Relaxed structures: Fm-3m Ac(111) on Fm-3m AcH2(111)

1 cell of Ac(111) on 1 of AcH2(111), with [1-10] along [10-1]; the film is strained by +4.3% and +4.3% in the plane and −1.7% along its normal. The learned potential PET-MAD placed the film on the substrate, for up to three pairs of terminations. DFT then relaxed up to 6 Å on each side of the interface, with the rest of the substrate held and the rest of the film rigid, and the same atoms of each slab alone.

The interface (8 Ac and 8 H atoms), relaxed in r2SCAN+rVV10:
16
Lattice="4.1728 0 0 -2.0864 3.6138 0 0 0 38.4" pbc="T T F"
H -0.007 2.416 7.484
Ac 4.166 0.003 8.239
H 2.071 1.207 9.054
H 0.005 0.005 10.725
Ac 2.088 1.206 11.608
H 0 2.409 12.407
H 2.086 1.205 14.111
Ac -0.001 2.408 14.961
H 2.085 3.612 15.802
H 0.001 2.4 17.483
Ac 2.089 3.603 18.344
H 2.087 1.194 19.083
Ac 2.086 1.185 21.624
Ac 2.087 3.579 24.86
Ac -0.013 2.369 28.058
Ac 2.059 1.179 31.105

The slab of Fm-3m AcH2(111) alone (4 Ac and 8 H atoms), relaxed in r2SCAN+rVV10:
12
Lattice="4.1728 0 0 -2.0864 3.6138 0 0 0 25.6" pbc="T T F"
H -0.007 2.416 7.025
Ac 4.166 0.003 7.78
H 2.071 1.207 8.594
H 0.005 0.005 10.265
Ac 2.088 1.206 11.149
H 0 2.409 11.948
H 2.086 1.205 13.651
Ac -0.005 2.412 14.518
H 4.167 0.003 15.381
H -0.004 2.409 17.078
Ac 2.084 3.613 17.809
H 2.083 1.204 18.761

The strained slab of Fm-3m Ac(111) alone (4 Ac atoms), relaxed in r2SCAN+rVV10:
4
Lattice="4.1728 0 0 -2.0864 3.6138 0 0 0 22.4" pbc="T T F"
Ac 1.953 1.077 6.459
Ac 1.996 3.478 9.522
Ac -0.012 2.317 12.784
Ac 2.06 1.127 15.831
